Relaxed surfaces of Mg2Au (Pnma)

Miller indices refer to the conventional cell with roughly a = 6.1 Å, b = 4.5 Å, c = 8.3 Å. A slab's termination, or an adsorbate's site, needn't be the most stable one. Unless it was free, the lattice is the bulk crystal's, which may come from another functional.

A (210) slab (16 Au and 32 Mg atoms), relaxed in RPBE with the first 24 atoms held:
48
Lattice="8.5683 0 0 0 11.0103 0 0 0 23.0639" pbc="T T F"
Au 0.992 3.61 9.725
Au 3.292 9.116 9.725
Mg 1.715 0.802 9.807
Mg 2.569 6.307 9.807
Mg 3.756 3.416 10.009
Mg 0.529 8.922 10.009
Mg 4.813 0.335 10.49
Mg 8.04 5.84 10.49
Mg 6.853 2.95 10.691
Mg 6 8.455 10.691
Au 7.576 0.141 10.774
Au 5.277 5.646 10.774
Au 3.292 1.856 12.29
Au 0.992 7.362 12.29
Mg 1.715 4.553 12.372
Mg 2.569 10.058 12.372
Mg 0.529 1.662 12.574
Mg 3.756 7.168 12.574
Mg 4.813 4.086 13.055
Mg 8.04 9.591 13.055
Mg 6 1.196 13.257
Au 7.576 3.892 13.339
Mg 6.853 6.701 13.257
Au 5.277 9.397 13.339
Au 1.099 0.066 7.204
Au 3.185 5.571 7.204
Mg 2.63 2.711 7.274
Mg 1.654 8.216 7.274
Mg 0.469 5.202 7.445
Mg 3.815 10.708 7.445
Mg 7.999 2.192 7.801
Mg 4.853 7.698 7.801
Mg 5.843 4.752 8.017
Mg 7.009 10.257 8.017
Au 5.29 1.909 8.201
Au 7.562 7.414 8.201
Au 1.006 0.088 14.863
Au 3.278 5.593 14.863
Mg 2.725 2.75 15.047
Mg 1.559 8.255 15.047
Mg 0.569 5.31 15.263
Mg 3.715 10.815 15.263
Mg 8.099 2.3 15.619
Mg 4.753 7.805 15.619
Mg 5.938 4.792 15.789
Mg 6.914 10.297 15.789
Au 5.383 1.931 15.859
Au 7.47 7.436 15.859

A (210) slab with H added as an adsorbate (16 Au, 1 H and 32 Mg atoms), relaxed in RPBE with the first 24 atoms held:
49
Lattice="8.5683 0 0 0 11.0103 0 0 0 23.0639" pbc="T T F"
Au 1.099 0.066 5.954
Mg 2.63 2.711 6.024
Au 3.185 5.571 5.954
Mg 1.654 8.216 6.024
Mg 0.469 5.202 6.195
Mg 3.815 10.708 6.195
Mg 7.999 2.192 6.551
Mg 4.853 7.698 6.551
Mg 5.843 4.752 6.767
Mg 7.009 10.257 6.767
Au 5.29 1.909 6.951
Au 7.562 7.414 6.951
Au 0.992 3.61 8.475
Au 3.292 9.116 8.475
Mg 1.715 0.802 8.557
Mg 2.569 6.307 8.557
Mg 3.756 3.416 8.759
Mg 0.529 8.922 8.759
Mg 4.813 0.335 9.24
Mg 8.04 5.84 9.24
Mg 6.853 2.95 9.441
Mg 6 8.455 9.441
Au 7.576 0.141 9.524
Au 5.277 5.646 9.524
Au 3.264 1.826 10.979
Au 0.987 7.334 11.066
Mg 1.644 4.492 11.201
Mg 2.651 10.017 11.234
Mg 0.52 1.604 11.356
Mg 3.726 7.078 11.399
Mg 4.796 4.027 11.68
Mg 8.068 9.578 11.71
Mg 5.894 1.072 12.046
Mg 6.9 6.618 12.043
Au 7.533 3.778 12.173
Au 5.311 9.241 12.19
Au 3.245 5.327 13.588
Au 1.018 10.995 13.597
Mg 2.782 2.473 13.79
Mg 1.483 8.13 13.91
Mg 0.557 5.125 14.115
Mg 3.674 10.483 14.223
Mg 8.069 2.119 14.405
Mg 4.688 7.544 14.424
Mg 5.854 4.525 14.519
Mg 6.997 10.059 14.52
Au 5.379 1.604 14.731
Au 7.418 7.197 14.728
H 3.174 8.681 15.003

A (210) slab with H added as an adsorbate (16 Au, 1 H and 32 Mg atoms), relaxed in RPBE with the first 24 atoms held:
49
Lattice="8.5683 0 0 0 11.0103 0 0 0 23.0639" pbc="T T F"
Au 1.099 0.066 5.954
Mg 2.63 2.711 6.024
Au 3.185 5.571 5.954
Mg 1.654 8.216 6.024
Mg 0.469 5.202 6.195
Mg 3.815 10.708 6.195
Mg 7.999 2.192 6.551
Mg 4.853 7.698 6.551
Mg 5.843 4.752 6.767
Mg 7.009 10.257 6.767
Au 5.29 1.909 6.951
Au 7.562 7.414 6.951
Au 0.992 3.61 8.475
Au 3.292 9.116 8.475
Mg 1.715 0.802 8.557
Mg 2.569 6.307 8.557
Mg 3.756 3.416 8.759
Mg 0.529 8.922 8.759
Mg 4.813 0.335 9.24
Mg 8.04 5.84 9.24
Mg 6.853 2.95 9.441
Mg 6 8.455 9.441
Au 7.576 0.141 9.524
Au 5.277 5.646 9.524
Au 3.299 1.832 11.003
Au 1.033 7.358 10.98
Mg 2.648 10.012 11.206
Mg 1.657 4.531 11.264
Mg 0.564 1.586 11.4
Mg 3.757 7.075 11.407
Mg 4.802 4.066 11.748
Mg 8.078 9.564 11.733
Mg 5.934 1.1 12.007
Mg 6.972 6.599 12.031
Au 7.565 3.793 12.076
Au 5.326 9.255 12.19
Au 3.226 5.392 13.674
Au 1.028 10.968 13.661
Mg 2.79 2.537 13.77
Mg 1.528 8.044 13.774
Mg 3.693 10.538 14.148
Mg 0.535 5.066 14.257
Mg 8.082 2.148 14.431
Mg 4.771 7.552 14.413
Mg 6.014 4.542 14.541
Mg 6.964 10.137 14.546
Au 5.363 1.649 14.649
Au 7.492 7.296 14.645
H 7.9 3.884 15.364

A (210) slab with CO added as an adsorbate (16 Au, 1 C, 32 Mg and 1 O atoms), relaxed in RPBE with the first 24 atoms held:
50
Lattice="8.5683 0 0 0 11.0103 0 0 0 23.0639" pbc="T T F"
Au 1.099 0.066 5.954
Mg 2.63 2.711 6.024
Au 3.185 5.571 5.954
Mg 1.654 8.216 6.024
Mg 0.469 5.202 6.195
Mg 3.815 10.708 6.195
Mg 7.999 2.192 6.551
Mg 4.853 7.698 6.551
Mg 5.843 4.752 6.767
Mg 7.009 10.257 6.767
Au 5.29 1.909 6.951
Au 7.562 7.414 6.951
Au 0.992 3.61 8.475
Au 3.292 9.116 8.475
Mg 1.715 0.802 8.557
Mg 2.569 6.307 8.557
Mg 3.756 3.416 8.759
Mg 0.529 8.922 8.759
Mg 4.813 0.335 9.24
Mg 8.04 5.84 9.24
Mg 6.853 2.95 9.441
Mg 6 8.455 9.441
Au 7.576 0.141 9.524
Au 5.277 5.646 9.524
Au 3.288 1.815 11.02
Au 1.006 7.336 11.011
Mg 1.652 4.517 11.2
Mg 2.65 10.008 11.215
Mg 0.551 1.587 11.371
Mg 3.745 7.089 11.386
Mg 4.788 4.052 11.716
Mg 8.068 9.57 11.719
Mg 5.93 1.085 12.033
Mg 6.936 6.611 12.022
Au 7.546 3.763 12.16
Au 5.327 9.255 12.219
Au 3.229 5.43 13.622
Au 1.051 10.944 13.622
Mg 2.767 2.571 13.791
Mg 1.474 8.073 13.797
Mg 0.567 5.078 14.147
Mg 3.721 10.609 14.156
Mg 8.097 2.097 14.396
Mg 4.721 7.598 14.424
Mg 5.871 4.584 14.527
Mg 7.007 10.058 14.558
Au 5.375 1.757 14.671
Au 7.435 7.148 14.703
C 6.831 10.112 16.833
O 6.719 10.113 17.976

A (210) slab (16 Au and 32 Mg atoms), relaxed in RPBE with the first 24 atoms held:
48
Lattice="8.5683 0 0 0 11.0103 0 0 0 23.0639" pbc="T T F"
Au 1.099 0.066 5.954
Mg 2.63 2.711 6.024
Au 3.185 5.571 5.954
Mg 1.654 8.216 6.024
Mg 0.469 5.202 6.195
Mg 3.815 10.708 6.195
Mg 7.999 2.192 6.551
Mg 4.853 7.698 6.551
Mg 5.843 4.752 6.767
Mg 7.009 10.257 6.767
Au 5.29 1.909 6.951
Au 7.562 7.414 6.951
Au 0.992 3.61 8.475
Au 3.292 9.116 8.475
Mg 1.715 0.802 8.557
Mg 2.569 6.307 8.557
Mg 3.756 3.416 8.759
Mg 0.529 8.922 8.759
Mg 4.813 0.335 9.24
Mg 8.04 5.84 9.24
Mg 6.853 2.95 9.441
Mg 6 8.455 9.441
Au 7.576 0.141 9.524
Au 5.277 5.646 9.524
Au 3.28 1.821 11.009
Au 1.005 7.327 11.009
Mg 1.634 4.499 11.218
Mg 2.649 10.004 11.218
Mg 0.547 1.566 11.396
Mg 3.738 7.07 11.397
Mg 4.785 4.053 11.706
Mg 8.068 9.56 11.704
Mg 5.907 1.084 12.041
Mg 6.946 6.591 12.043
Au 7.533 3.73 12.197
Au 5.32 9.234 12.198
Au 3.226 5.395 13.635
Au 1.056 10.903 13.635
Mg 2.805 2.527 13.804
Mg 1.474 8.034 13.805
Mg 0.561 5.042 14.18
Mg 3.722 10.549 14.178
Mg 8.111 2.049 14.429
Mg 4.738 7.552 14.43
Mg 5.86 4.511 14.535
Mg 6.992 10.015 14.531
Au 5.407 1.643 14.73
Au 7.442 7.144 14.735
